Relaxed structures: Be3Ti on amorphous HfO2

The learned potential PET-MAD made the oxide and the electrode by melting and quenching. DFT then relaxed the atoms toward forces of 0.1 eV/Å.

A periodic stack of oxide and electrode (Be86Hf42O84Ti29), relaxed in r2SCAN:
241
Lattice="10.5 0 0 0 10.5 0 0 0 26.6487" pbc="T T T"
O 8.802 3.096 0.111
Hf 3.919 5.835 0.185
Hf 5.385 0.241 0.329
O 1.162 2.26 0.831
O 6.944 9.32 0.839
Hf 6.904 7.147 0.957
O 0.237 7.901 1.131
O 0.562 4.748 1.397
O 8.989 0.803 1.556
O 3.37 4.328 1.587
O 5.428 5.91 1.594
O 2.989 7.008 1.711
O 4.597 9.582 1.811
O 1.851 10.144 1.807
Hf 10.409 9.763 2.019
O 5.978 1.335 2.054
O 8.699 6.643 2.113
Hf 1.81 3.385 2.464
Hf 0.315 6.362 2.512
O 6.556 7.787 2.866
Hf 3.065 8.888 2.893
Hf 6.636 9.778 2.912
Hf 8.946 1.979 3.216
Hf 4.008 5.642 3.159
O 8.747 9.127 3.227
O 2.844 1.925 3.477
O 1.101 8.018 3.524
Hf 4.841 2.031 3.574
O 0.073 3.135 3.578
O 2.057 5.147 3.668
O 5.126 4.069 3.828
O 10.299 0.544 3.861
Hf 8.231 7.224 4.039
O 4.127 7.45 4.144
O 5.108 0.048 4.153
O 7.652 0.748 4.24
O 9.81 5.829 4.191
O 8.034 3.435 4.3
O 2.407 9.791 4.722
O 6.785 6.181 4.984
O 6.983 8.869 5.176
Hf 9.011 10.007 5.263
Hf 1.76 1.26 5.421
Hf 9.824 4.145 5.351
O 9.617 8.098 5.437
O 5.663 2.256 5.488
Hf 6.475 4.229 5.599
Hf 1.19 8.346 5.577
O 2.883 3.073 5.795
Hf 5.349 7.423 5.836
Hf 6.083 0.238 5.982
O 0.027 2.326 6.123
O 0.372 10.199 6.181
O 4.706 5.439 6.269
O 2.531 7.048 6.36
O 8.28 4.493 6.574
Hf 2.539 4.904 6.673
O 0.496 5.092 6.719
O 4.792 9.248 6.666
O 8.022 0.269 6.953
Ti 4.279 2.407 7.004
Be 3.825 10.468 7.177
Be 0.976 10.103 7.605
Be 2.889 7.355 7.851
Be 7.792 4.774 8.013
Be 2.376 1.146 8.128
Ti 10.488 1.976 8.085
Be 7.27 1.125 8.194
Ti 5.107 5.598 8.335
Be 7.099 6.997 8.634
Be 6.22 3.228 8.68
Ti 0.079 4.845 8.698
Ti 5.327 8.887 8.661
Be 2.002 3.275 8.8
Be 1.018 8.315 8.819
Ti 9.002 9.993 8.9
Be 2.811 9.708 8.987
Be 2.76 5.355 9.163
Be 4.053 3.53 9.292
Ti 4.722 1.046 9.408
Be 0.879 0.077 9.509
Ti 9.425 7.223 9.861
Be 6.952 0.088 10.131
Be 2.117 1.7 10.199
Ti 8.306 2.251 10.167
Ti 3.343 7.669 10.184
Be 7.339 8.478 10.217
Be 0.401 2.908 10.334
Be 1.175 6.541 10.28
Ti 7.645 4.979 10.414
Be 5.817 7.102 10.525
Be 4.505 5.442 10.803
Be 0.798 8.854 10.832
Be 10.363 0.906 11.114
Be 2.428 10.315 11.136
Ti 5.548 3.088 11.237
Ti 2.474 3.995 11.169
Ti 5.031 9.699 11.49
Be 3.597 1.557 11.698
Ti 10.212 5.098 11.712
Ti 8.814 9.529 11.791
Be 8.113 7.027 11.854
Be 9.764 2.853 12.016
Be 7.043 1.113 12.078
Be 2.4 6.298 12.111
Be 6.109 5.674 12.27
Be 4.477 7.263 12.3
Be 2.682 8.529 12.44
Be 7.801 3.234 12.558
Ti 0.136 7.497 12.744
Ti 1.361 2.05 12.809
Be 6.478 8.044 12.753
Be 0.769 10.027 12.796
Be 4.17 5.115 12.955
Be 2.89 0.013 13.265
Be 3.605 3.044 13.308
Be 4.965 1.218 13.361
Be 1.919 4.647 13.441
Be 5.965 3.593 13.541
Ti 9.35 1.215 13.663
Be 6.897 10.062 13.679
Be 8.321 8.171 13.757
Ti 7.985 5.589 13.878
Be 5.461 6.699 14.041
Be 3.142 6.986 14.005
Be 6.908 1.692 14.116
Be 10.209 3.817 14.07
Be 1.926 8.799 14.42
Ti 4.585 9.126 14.443
Be 10.032 9.255 14.412
Be 3.375 1.248 14.869
Be 5.532 4.91 15.014
Ti 0.697 6.136 15.002
Be 4.695 2.915 15.134
Be 3.32 5.158 15.095
Be 6.787 8.113 15.298
Ti 0.968 0.507 15.457
Ti 1.928 3.193 15.55
Be 5.468 0.928 15.643
Be 9.017 7.599 15.629
Be 9.232 4.835 15.755
Ti 7.24 3.286 15.898
Be 4.606 6.7 15.891
Ti 8.215 0.094 15.991
Be 9.778 2.597 15.968
Be 2.622 7.426 15.973
Be 0.728 8.499 16.054
Ti 7.115 5.938 16.622
Ti 3.38 9.704 16.773
Be 6.023 9.729 16.757
Be 3.759 1.936 16.918
Be 0.403 4.526 16.883
Be 2.318 5.464 16.982
Ti 4.643 4.386 17.187
Be 9.697 6.39 17.318
Be 7.689 8.357 17.29
Be 5.577 7.774 17.45
Be 9.783 8.773 17.569
Be 10.194 0.607 17.749
Be 8.547 2.034 17.713
Be 8.963 4.211 17.744
Be 1.317 7.316 17.688
Be 6.05 1.758 17.799
Be 1.889 1.248 17.851
Be 0.304 2.691 17.873
Be 3.638 6.993 17.851
Be 1.195 9.67 17.924
Be 2.337 3.431 17.959
Be 6.835 4.111 18.193
Be 8.351 10.196 18.444
Be 0.568 5.423 18.779
Be 7.778 6.643 18.849
Be 3.103 5.157 18.989
Be 5.379 5.85 18.963
O 5.736 1.527 19.405
Be 4.917 7.959 19.552
Hf 4.375 3.049 19.704
O 8.28 10.299 20.017
O 0.408 5.232 20.311
O 5.204 6.604 20.444
O 7.84 6.864 20.387
Hf 1.375 3.365 20.482
O 3.064 4.744 20.535
O 5.557 9.029 20.452
Hf 10.261 0.058 20.579
Hf 6.481 0.299 20.743
O 2.991 2.112 21.01
O 10.447 2.031 21.054
O 5.488 4.009 21.347
Hf 9.451 6.107 21.344
O 1.677 10.072 21.253
O 10.073 8.465 21.458
Hf 6.526 7.728 21.765
O 8.781 4.275 21.937
O 7.359 1.641 22.014
Hf 4.177 5.566 21.996
O 5.071 0.579 22.305
Hf 1.479 8.275 22.269
Hf 3.115 0.585 22.371
O 2.45 6.518 22.437
Hf 7 3.524 22.508
O 7.185 9.52 22.538
O 1.145 3.62 22.634
O 9.79 0.355 22.687
O 0.041 6.371 23.042
O 8.143 7.117 22.953
O 3.221 9.111 23.027
Hf 9.99 2.433 23.103
O 5.134 7.137 23.098
Hf 9.112 9.043 23.446
O 3.587 4.433 23.537
Hf 6.62 0.718 23.893
Hf 1.563 5.195 23.889
O 0.678 8.87 23.943
O 5.659 2.615 24.028
O 7.192 4.817 24.051
O 2.68 1.368 24.164
O 8.169 2.364 24.214
O 9.999 4.192 24.419
Hf 8.905 6.014 24.611
Hf 4.118 8.308 24.697
O 8.217 10.274 24.787
Hf 3.854 2.97 24.951
O 5.292 9.988 24.999
O 0.168 1.787 25.127
O 9.264 7.909 25.211
O 2.729 6.792 25.261
O 2.166 3.996 25.561
Hf 7.035 3.684 25.704
O 0.354 5.975 25.661
O 2.568 9.312 25.818
Hf 0.808 7.997 25.858
O 6.789 1.488 26.091
O 5.07 4.186 26.088
O 5.238 7.299 26.122
Hf 1.833 0.706 26.168
Hf 8.944 1.069 26.151
Hf 0.222 3.781 26.326
O 7.763 5.632 26.319
O 3.761 1.457 26.514
O 0.027 10.122 26.543

A periodic stack of oxide and electrode (Be86Hf42O84Ti29), relaxed in r2SCAN:
241
Lattice="10.5 0 0 0 10.5 0 0 0 26.1005" pbc="T T T"
O 0.811 1.028 0.027
O 6.667 8.942 0.009
Hf 5.441 3.171 0.074
Hf 7.596 0.237 0.273
O 9.344 8.15 0.329
O 4.674 1.243 0.421
O 7.25 2.173 0.557
O 0.966 5.802 0.855
Hf 2.449 7.478 0.877
O 3.809 9.092 0.919
O 3.916 3.414 1.411
O 9.213 0.107 1.553
O 9.669 3.251 1.581
O 6.178 4.248 1.7
O 4.159 6.66 1.697
O 7.023 6.901 1.65
Hf 5.538 8.391 1.694
O 2.418 0.981 1.828
Hf 0.337 1.479 1.952
O 6.398 10.232 2.08
O 1.44 8.498 2.233
Hf 9.96 8.672 2.308
Hf 4.254 1.538 2.508
Hf 7.724 3.112 2.472
Hf 0.085 4.851 2.588
Hf 4.372 4.908 2.677
O 9.612 6.701 2.689
O 0.978 2.969 3.244
O 2.226 5.357 3.215
O 6.238 1.919 3.284
O 8.444 4.705 3.468
O 8.325 8.788 3.478
O 0.424 0.181 3.614
Hf 7.684 6.698 3.607
O 8.754 1.694 3.762
O 5.878 8.139 3.756
Hf 7.381 0.138 3.857
O 3.863 3.119 3.893
O 3.838 0.159 4
O 5.798 5.404 4.085
O 0.532 8.203 4.623
Hf 1.992 9.755 4.629
O 3.156 7.978 4.654
Hf 2.115 3.501 4.804
O 0.363 4.957 4.77
Hf 1.762 6.544 4.936
O 6.017 0.096 5.416
Hf 10.129 1.195 5.361
O 2.014 1.573 5.374
O 8.494 6.897 5.538
Hf 4.97 8.657 5.493
O 8.638 10.35 5.619
O 3.127 5.182 5.652
Hf 4.229 1.147 6.012
Hf 5.211 4.862 5.973
O 9.743 2.994 6.191
O 3.333 9.802 6.313
Hf 9.327 5.015 6.359
O 5.299 6.857 6.409
O 0.623 10.082 6.369
O 4.413 3.069 6.518
Hf 9.845 8.366 6.463
O 7.24 4.819 6.605
O 0.591 6.613 6.691
Ti 7.279 10.267 7.13
Ti 7.208 7.247 7.156
Be 10.045 2.708 7.752
Be 3.574 9.74 7.865
Be 5.099 6.504 8.062
Ti 0.436 0.058 8.329
Be 0.596 6.295 8.252
Be 5.638 8.978 8.263
Be 5.223 0.64 8.441
Ti 4.255 3.058 8.472
Be 1.716 2.237 8.593
Ti 6.942 4.78 8.644
Be 8.566 8.773 8.692
Be 8.944 6.636 8.849
Be 9.7 4.606 8.931
Be 3.129 0.842 9.129
Be 6.681 2.047 9.068
Be 1.465 4.303 9.146
Be 3.935 7.86 9.058
Be 8.822 1.276 9.197
Be 0.11 8.175 9.356
Be 2.301 9.389 9.584
Be 2.006 7.244 9.816
Be 4.508 9.734 9.811
Be 0.1 2.703 9.891
Ti 3.898 5.448 10.101
Ti 6.422 7.521 10.058
Be 9.475 9.812 10.278
Ti 7.097 10.407 10.28
Be 1.328 0.778 10.506
Be 4.856 1.268 10.471
Be 5.674 3.35 10.462
Be 8.34 5.696 10.627
Ti 2.709 2.792 10.762
Ti 8.24 3.237 10.763
Ti 0.288 5.788 10.78
Be 8.981 7.815 10.753
Be 3.511 8.216 11
Be 6.404 5.184 11.161
Be 3.14 10.45 11.332
Ti 9.666 1.161 11.732
Ti 0.808 9.1 11.66
Be 6.349 1.852 12.008
Be 0.459 3.386 11.971
Be 2.3 4.857 12.035
Be 2.292 6.876 11.96
Ti 5.493 9.382 12.019
Be 7.591 6.855 12.218
Be 8.577 9.223 12.402
Ti 4.957 6.617 12.55
Be 4.389 1.214 12.556
Ti 4.361 3.781 12.559
Be 1.607 1.494 12.652
Be 9.719 7.185 12.781
Be 6.758 3.906 12.902
Be 3.114 8.49 13.031
Be 0.829 5.768 13.14
Be 7.14 0.241 13.318
Ti 9.203 4.579 13.259
Be 8.058 2.265 13.416
Be 2.907 0.011 13.577
Be 1.15 7.73 13.576
Be 6.851 8.07 13.798
Be 0.634 10.451 13.765
Be 9.15 0.249 13.934
Be 10.228 2.006 14.018
Be 3.248 2.151 14.005
Be 7.128 5.827 14.097
Ti 1.399 3.767 14.365
Be 10.002 8.77 14.371
Ti 2.948 6.348 14.535
Ti 4.946 9.277 14.491
Ti 5.57 2.106 14.6
Be 5.47 4.793 14.556
Be 8.559 7.181 14.759
Be 5.429 6.858 14.949
Be 1.727 1.203 15.021
Be 3.746 4.046 15.031
Be 7.376 3.705 15.078
Be 7.926 9.493 15.089
Be 8.009 1.278 15.337
Ti 1.999 9.049 15.361
Be 3.753 0.546 15.5
Ti 0.338 6.392 15.503
Be 8.722 5.177 15.618
Be 9.555 3.242 15.665
Be 6.165 0.22 16.091
Be 3.078 2.493 16.112
Ti 10.338 0.256 16.217
Be 6.659 5.573 16.207
Be 4.004 7.899 16.362
Be 2.233 4.656 16.516
Be 9.288 8.328 16.507
Be 0.966 2.572 16.586
Be 5.565 3.776 16.59
Be 4.545 5.84 16.649
Ti 6.696 8.042 16.648
Be 4.744 1.593 17.033
Be 6.938 2.094 16.994
Be 2.209 6.965 17.113
Be 2.568 0.726 17.213
Be 4.563 9.803 17.18
Be 7.77 4.149 17.3
Be 8.537 6.197 17.356
Ti 8.071 10.325 17.52
Be 9.125 2.189 17.612
Be 0.532 8.707 17.648
Ti 10.431 4.427 17.77
Be 2.646 9.108 17.792
Be 0.022 6.784 17.895
Be 2.287 3.024 18.17
Be 4.642 7.857 18.309
Be 1.131 0.007 18.715
Ti 6.295 6.027 18.696
Ti 8.743 8.015 18.97
O 9.381 2.953 19.087
O 7.883 9.964 19.464
O 2.385 2.85 19.686
Hf 3.679 1.225 19.81
Hf 7.772 1.604 19.81
O 5.568 2.056 19.758
O 4.991 7.579 19.814
O 5.38 4.919 20.144
Hf 8.642 4.867 20.051
O 1.328 0.472 20.209
O 7.609 6.746 20.187
O 0.165 4.59 20.321
Hf 5.997 9.373 20.321
Hf 0.517 2.464 20.431
O 2.385 6.044 20.39
O 4.268 10.086 20.687
O 9.813 7.837 20.915
O 7.654 3.408 21.018
Hf 4.133 6.257 21.047
O 9.456 1.139 21.168
O 6.799 0.625 21.434
Hf 5.562 3.274 21.408
Hf 0.195 9.681 21.441
Hf 0.782 6.265 21.505
O 3.857 2.205 21.784
O 1.7 8.256 21.792
O 9.138 5.56 22.163
Hf 8.133 7.431 22.152
O 6.378 8.529 22.153
O 1.096 2.474 22.346
O 4.218 4.623 22.383
O 8.965 9.45 22.625
O 6.65 5.762 22.799
O 4.133 7.235 22.925
Hf 7.912 1.025 23.012
O 1.635 5.184 22.965
O 6.579 2.831 23.242
Hf 2.784 3.25 23.223
O 0.794 10.174 23.371
O 9.143 2.625 23.606
Hf 8.018 4.335 23.558
Hf 2.419 8.237 23.701
O 0.344 7.316 23.759
Hf 4.992 5.609 24.059
Hf 5.745 8.898 24.126
O 8.054 7.842 24.195
O 6.638 0.199 24.346
Hf 0.409 1.692 24.265
O 3.875 9.547 24.337
O 2.601 1.551 24.38
Hf 9.92 8.949 24.599
O 1.044 3.558 24.815
O 4.124 3.93 24.804
O 9.114 0.364 24.855
Hf 0.743 5.49 24.924
O 9.139 5.411 25.036
O 2.643 6.624 25.053
O 6.66 4.78 25.188
O 5.636 7.115 25.195
O 1.559 8.954 25.55
Hf 7.665 6.732 25.841
Hf 2.834 0.278 25.958

A periodic stack of oxide and electrode (Be86Hf42O84Ti29), relaxed in r2SCAN:
241
Lattice="10.5 0 0 0 10.5 0 0 0 26.3786" pbc="T T T"
O 1.186 0.626 0.136
Hf 1.207 4.516 0.146
O 7.717 3.339 0.496
O 9.851 6.098 0.664
Hf 0.459 7.918 0.678
O 4.726 2.919 0.916
Hf 6.126 9.689 0.931
O 10.301 3.312 1.118
O 7.287 5.908 1.123
O 1.86 6.336 1.09
O 2.322 8.931 1.147
O 3.866 0.494 1.491
Hf 10.288 1.132 1.49
O 4.524 6.49 1.476
Hf 6.554 2.115 1.597
O 10.037 9.507 1.647
O 7.506 8.334 1.671
O 2.43 3.982 1.827
Hf 8.731 4.578 1.902
O 7.481 0.309 2.121
O 1.511 1.448 2.626
Hf 3.541 2.356 2.587
O 5.062 8.921 2.623
Hf 6.183 7.005 2.655
O 8.037 2.904 2.944
Hf 3.119 5.642 2.883
Hf 3.142 9.497 2.954
Hf 8.525 9.385 3.233
O 5.463 1.68 3.257
O 2.557 7.617 3.345
O 9.743 5.114 3.542
O 7.145 5.359 3.537
O 9.73 0.768 3.595
O 4.3 4.03 3.629
O 9.849 7.924 3.927
O 7.343 7.957 4.135
O 3.372 0.746 4.179
O 4.813 6.457 4.235
O 1.737 5.51 4.361
Hf 1.157 1.063 4.581
O 1.513 9.584 4.554
Hf 8.322 2.102 4.774
Hf 8.579 6.4 4.803
Hf 5.767 4.631 4.908
Hf 1.191 7.523 4.859
O 7.462 0.195 4.982
O 1.99 2.882 5.116
Hf 5.308 0.728 5.159
Hf 0.353 4.353 5.331
O 6.399 2.72 5.388
O 8.666 4.258 5.647
O 10.155 2.161 5.696
O 10.309 6.327 5.895
O 6.77 6.271 6.045
O 4.835 9.329 5.951
O 2.731 7.361 6.202
Hf 4.783 7.302 6.348
O 4.431 4.831 6.487
Be 7.573 0.237 6.628
O 4.329 1.862 6.601
Hf 3.013 3.417 6.974
O 1.217 4.334 7.147
Be 9.47 2.021 7.2
Be 8.37 4.084 7.183
Ti 6.348 2.395 7.437
Be 2.438 8.022 7.525
Be 7.087 6.231 7.595
Be 4.493 9.611 7.589
Be 4.085 1.268 8.088
Be 4.853 4.87 8.106
Be 7.88 9.03 8.214
Be 6.281 0.107 8.306
Be 8.247 0.806 8.598
Be 9.766 7.438 8.668
Ti 0.599 3.672 8.841
Be 6.897 4.501 8.804
Be 5.356 6.715 8.83
Be 2.514 9.937 8.766
Be 10.46 1.117 8.915
Be 8.606 3.001 8.975
Be 2.096 1.521 9.132
Be 8.937 5.245 9.077
Be 3.784 8.228 9.055
Be 5.89 8.67 9.143
Be 1.371 8.139 9.283
Ti 2.871 5.958 9.665
Be 9.385 9.544 9.691
Be 0.164 6.019 10.039
Ti 4.585 0.105 10.107
Ti 6.44 2.177 10.115
Ti 3.59 3.236 10.07
Ti 7.754 7.256 10.105
Be 7.258 10 10.187
Be 5.397 5.243 10.334
Be 0.915 10.272 10.325
Be 7.552 4.722 10.785
Be 4.907 7.303 10.751
Be 0.879 2.192 10.89
Be 9.602 3.972 10.855
Be 0.01 8.068 10.878
Ti 9.009 1.284 10.994
Be 1.288 4.556 11.23
Ti 2.749 8.703 11.253
Be 2.559 0.914 11.557
Be 1.47 6.653 11.736
Be 6.051 8.837 11.685
Be 5.777 3.927 11.834
Be 6.616 0.366 12.118
Be 2.351 3.076 12.332
Ti 3.65 5.45 12.349
Ti 8.542 8.909 12.314
Ti 9.564 6.128 12.415
Be 0.506 0.342 12.489
Be 7.053 2.357 12.699
Be 7.949 4.196 12.732
Ti 6.769 6.502 12.671
Be 4.401 9.907 12.708
Ti 4.489 1.969 12.755
Be 4.67 7.764 12.946
Be 0.622 8.474 12.981
Ti 10.065 2.925 13.088
Be 1.336 4.559 13.489
Be 2.441 10.189 13.456
Ti 8.669 0.702 13.654
Be 2.722 8.107 13.74
Be 1.25 6.641 13.922
Ti 5.799 4.19 14.152
Be 3.342 3.887 14.34
Ti 6.346 9.35 14.303
Ti 1.834 1.842 14.384
Be 6.222 1.452 14.539
Be 7.98 2.991 14.631
Be 8.152 5.276 14.647
Be 4.216 0.382 14.671
Ti 9.119 7.727 14.715
Be 10.322 5.491 14.956
Ti 4.099 6.433 15.066
Be 6.676 6.943 15.121
Ti 0.469 9.972 15.15
Be 4.319 2.285 15.401
Be 0.578 3.625 15.364
Be 1.969 5.205 15.389
Be 9.843 1.904 15.46
Be 3.769 8.997 15.498
Be 8.507 9.974 15.729
Be 7.81 1.389 16.108
Be 6.375 5.185 16.217
Be 6.28 2.869 16.334
Ti 1.461 7.629 16.258
Be 4.454 4.252 16.385
Be 2.527 3.352 16.462
Be 5.463 7.952 16.511
Be 7.407 8.487 16.523
Ti 5.534 0.072 16.78
Ti 2.601 0.597 16.767
Be 9.681 6.365 16.849
Ti 8.611 3.938 17.017
Be 9.567 8.607 17.024
Be 0.709 2.416 17.117
Be 0.74 4.773 17.127
Be 2.816 5.715 17.235
Be 9.671 0.667 17.251
Be 4.609 2.346 17.534
Be 4.905 6.077 17.547
Be 7.891 10.055 17.816
Be 6.05 4.243 18.043
Ti 7.413 6.592 18.02
Ti 3.624 8.245 18.043
Be 0.981 9.333 18.087
Be 0.956 6.548 18.394
Be 6.128 8.777 18.382
Ti 7.197 1.889 18.461
Be 2.653 2.469 18.48
Be 3.918 4.322 18.608
Be 1.175 0.929 18.943
Be 3.665 0.527 19.009
O 0.829 9.939 19.591
O 2.957 3.503 19.727
O 0.911 6.222 19.911
Hf 0.864 4.129 20.006
O 7.473 6.471 19.999
O 0.813 1.954 20.087
O 3.479 7.981 20.149
Hf 7.774 4.391 20.157
Hf 5.101 6.431 20.184
O 6.932 2.52 20.264
O 3.69 0.426 20.579
Hf 1.375 8.077 20.586
Hf 4.986 9.364 20.743
O 9.573 4.191 20.902
O 6.856 10.009 21.171
Hf 4.347 3.673 21.301
Hf 0.286 0.499 21.391
Hf 7.979 8.034 21.438
O 9.914 8.621 21.437
O 6.069 4.788 21.453
O 3.647 5.604 21.471
O 9.011 1.151 21.557
Hf 7.127 1.381 21.941
O 5.845 7.516 21.96
O 1.819 9.606 22.018
O 1.223 4.442 22.052
O 5.018 1.916 22.177
O 8.443 6.171 22.484
O 1.444 7.146 22.502
O 1.492 1.609 22.747
Hf 3.363 0.7 22.754
O 7.886 3.452 22.858
O 4.583 9.632 22.857
Hf 9.895 4.628 23.026
O 3.69 3.826 23.279
Hf 2.55 5.553 23.306
O 7.655 8.759 23.32
Hf 6.819 5.135 23.358
Hf 0.918 8.683 23.678
O 10.142 10.315 23.67
O 7.43 1.042 23.939
Hf 5.586 8.258 23.954
O 3.893 7.05 24.109
O 9.913 2.938 24.208
O 2.139 10.188 24.333
O 0.781 5.266 24.487
Hf 0.697 1.489 24.661
O 6.055 3.666 24.68
O 3.929 1.288 24.788
O 8.455 5.045 24.797
O 6.385 6.53 24.75
Hf 8.422 9.994 24.769
Hf 7.975 2.761 24.97
Hf 4.163 3.231 25.284
O 1.669 7.856 25.39
O 9.63 8.262 25.438
O 1.946 2.902 25.515
O 3.201 5.093 25.585
O 7.002 8.797 25.668
O 9.269 1.108 25.913
Hf 8.087 6.763 25.908
O 4.516 8.886 25.912
Hf 3.066 10.375 26.135
Hf 3.436 7.028 26.192
O 6.382 0.909 26.358

A periodic stack of oxide and electrode (Be86Hf42O84Ti29), relaxed in r2SCAN:
241
Lattice="10.5 0 0 0 10.5 0 0 0 26.3941" pbc="T T T"
Hf 5.566 4.644 0.141
O 4.568 0.592 0.17
Hf 3.468 7.379 0.36
Hf 3.271 2.254 0.52
Hf 7.353 7.342 0.507
O 1.344 1.619 0.638
O 9.091 3.087 0.923
O 9.194 6.3 0.944
O 7.134 10.478 0.917
O 1.647 6.741 1.213
O 5.449 7.995 1.163
O 0.725 9.669 1.282
Hf 7.253 2.077 1.489
O 4.114 5.67 1.501
O 5.239 3.055 1.615
O 6.8 5.624 1.686
O 3.174 8.983 1.657
Hf 9.234 9.772 1.716
Hf 5.025 9.991 1.821
Hf 9.072 4.738 2.148
O 2.807 3.462 2.388
O 0.483 4.298 2.439
O 8.039 8.227 2.393
O 3.4 0.898 2.553
O 8.76 0.995 2.597
Hf 2.253 5.497 2.621
O 7.661 3.446 2.907
O 5.976 1.099 3.025
Hf 1.801 9.998 3.005
Hf 5.49 5.901 3.23
Hf 4.372 2.573 3.512
O 10.204 9.472 3.522
O 3.667 6.607 3.795
O 4.987 9.36 3.807
O 1.028 1.215 3.864
Hf 1.108 3.208 4.145
O 8.829 5.648 4.07
O 5.67 4.209 4.262
Hf 8.252 7.805 4.312
O 1.228 5.486 4.428
Hf 9.4 0.776 4.51
O 6.346 7.152 4.505
O 9.65 2.906 4.56
O 7.888 9.694 4.838
O 3.064 3.595 4.859
Hf 7.65 3.597 4.912
O 2.277 8.925 4.853
Hf 6.1 0.184 4.972
Hf 4.151 8.122 5.219
O 4.619 1.555 5.294
O 7.552 1.669 5.257
O 9.783 7.574 5.686
Hf 10.242 5.586 5.873
O 10.366 10.348 6.045
O 0.929 3.866 6.29
O 8.532 4.554 6.439
O 5.262 9.444 6.381
Hf 2.873 4.868 6.483
O 4.212 6.488 6.456
Hf 0.868 8.635 6.476
Be 4.151 2.001 6.686
O 1.401 6.511 6.868
Be 10.282 0.456 7.406
Be 8.356 3.962 7.867
Be 4.801 6.604 7.88
Ti 1.002 2.883 8.014
Be 6.168 2.782 8.18
Ti 4.908 9.966 8.241
Be 2.737 0.878 8.309
Be 1.286 6.814 8.488
Be 8.992 1.838 8.582
Ti 3.749 3.149 8.732
Be 7.477 5.685 8.937
Be 8.841 7.29 8.86
Be 2.177 9.127 8.945
Be 0.063 8.626 9.05
Be 5.552 4.932 9.068
Be 7.062 1.038 9.239
Be 8.71 9.943 9.221
Be 9.609 5.041 9.409
Ti 0.557 0.659 9.496
Be 3.929 7.96 9.491
Be 3.443 5.571 9.567
Ti 6.324 7.631 9.747
Be 1.332 4.866 9.846
Be 5.291 1.787 10.101
Be 10.154 3.018 10.108
Ti 7.561 3.501 10.163
Be 10.384 6.842 10.364
Be 8.742 1.166 10.602
Ti 2.227 2.513 10.62
Be 6.782 9.915 10.64
Be 8.672 8.379 10.704
Ti 3.581 10.386 10.658
Be 4.843 4.066 10.9
Be 8.404 6.228 10.879
Ti 2.15 7.279 11.045
Be 6.45 5.477 11.088
Be 4.57 6.422 11.239
Ti 0.484 9.596 11.296
Be 6.846 1.398 11.529
Be 10.492 1.689 11.777
Be 4.619 8.462 11.751
Ti 10.355 4.659 12.06
Ti 2.72 4.829 12.127
Be 2.143 0.769 12.402
Ti 4.4 2.092 12.441
Be 9.68 7.557 12.365
Be 8.536 2.55 12.48
Be 6.461 3.44 12.515
Be 7.878 4.869 12.491
Ti 6.855 7.552 12.637
Ti 8.633 10.165 12.625
Be 2.566 8.994 12.713
Be 5.964 10.207 12.656
Be 1.457 2.733 12.817
Be 5.078 5.112 12.952
Be 3.7 6.968 13.18
Be 3.888 10.386 13.296
Be 0.244 0.563 13.484
Be 6.936 1.602 13.616
Be 0.5 8.943 13.634
Be 10.186 2.557 13.811
Be 8.863 6.107 13.765
Ti 0.93 6.476 13.879
Be 4.994 8.734 13.891
Be 3.033 3.266 14.027
Be 6.759 5.471 14.242
Be 2.013 10.339 14.302
Be 1.134 4.021 14.398
Be 5.349 0.72 14.487
Be 9.207 8.091 14.499
Be 8.806 1.288 14.643
Be 3.171 5.263 14.715
Be 3.519 1.435 14.775
Be 1.464 1.777 14.791
Ti 5.349 3.445 14.934
Ti 8.388 3.796 14.877
Ti 7.246 9.639 14.969
Ti 2.53 8.232 15.136
Be 7.453 7.163 15.171
Ti 5.026 6.911 15.383
Be 6.868 1.529 15.672
Ti 10.426 10.213 15.761
Be 4.677 9.655 15.851
Be 9.12 6.135 15.969
Be 10.367 2.578 16.054
Be 0.202 4.741 16.133
Be 0.212 7.639 16.061
Ti 2.636 3.174 16.382
Be 2.675 0.291 16.468
Be 4.717 1.36 16.577
Be 4.304 4.967 16.591
Ti 6.8 5.521 16.936
Ti 2.171 6.173 16.912
Be 6.996 3.013 17.039
Ti 8.486 8.429 17.109
Be 6.465 10.493 17.141
Be 3.677 8.297 17.165
Be 8.976 4.203 17.255
Be 5.883 8.361 17.324
Ti 8.698 1.164 17.385
Be 1.047 1.356 17.489
Be 4.954 3.306 17.477
Be 10.221 6.11 17.81
Ti 1.333 8.992 17.845
Be 4.627 6.552 17.95
Be 4.385 10.178 18.015
Be 0.909 3.797 18.069
Be 5.688 1.55 18.531
Be 3.148 4.348 18.536
Be 7.356 3.83 18.829
Ti 3.049 1.81 18.885
Be 6.366 9.75 19.006
Be 1.453 5.643 19.07
Be 4.459 8.325 19.101
O 9.293 1.454 19.161
O 0.547 9.055 19.649
Hf 0.408 0.539 20.13
O 5.375 1.747 20.217
O 3.228 3.818 20.166
Hf 7.594 1.502 20.289
O 7.582 3.6 20.319
Hf 3.904 6.205 20.437
O 1.776 5.973 20.579
Hf 0.021 7.265 20.573
O 4.126 8.225 20.639
O 6.516 9.943 20.558
O 2.648 0.902 20.704
O 8.524 7.578 20.776
O 5.456 5.056 21.016
O 8.926 0.052 21.108
Hf 4.459 10.18 21.148
Hf 1.277 4.042 21.235
Hf 7.578 5.532 21.17
O 9.758 5.362 21.426
O 0.156 2.39 21.509
Hf 4.656 3.155 21.575
Hf 7.608 8.962 21.979
O 0.674 0.052 22.171
O 0.881 7.776 22.227
O 7.593 1.838 22.358
O 6.801 7.048 22.469
O 2.797 3.156 22.584
O 4.481 1.201 22.686
Hf 9.552 1.168 22.843
O 3.128 9.677 22.829
Hf 2.23 1.103 22.874
O 3.753 6.551 22.906
O 5.692 9.271 22.91
O 7.753 4.636 22.954
O 1.14 4.791 23.141
O 5.313 3.774 23.353
Hf 2.294 7.91 23.516
O 8.651 9.883 23.525
Hf 9.661 5.053 23.573
Hf 6.998 2.936 23.994
Hf 5.556 7.166 24.053
O 9.145 2.896 24.21
O 9.561 6.885 24.197
O 0.595 1.42 24.267
Hf 2.957 4.64 24.36
Hf 4.702 10.419 24.439
O 6.504 0.945 24.644
O 2.827 0.715 24.873
O 4 8.465 25.007
O 2.024 6.417 25.061
O 1.133 8.679 25.106
O 6.598 8.566 25.24
Hf 7.856 10.105 25.348
O 4.389 5.913 25.354
O 6.785 6.031 25.444
O 10.271 4.865 25.54
O 4.255 3.419 25.605
O 1.923 3.571 25.699
Hf 1.018 0.028 25.817
Hf 10.47 2.882 25.879
Hf 0.069 6.911 25.894
O 6.923 3.199 26.045
O 9.526 0.592 26.118
O 8.986 8.562 26.349
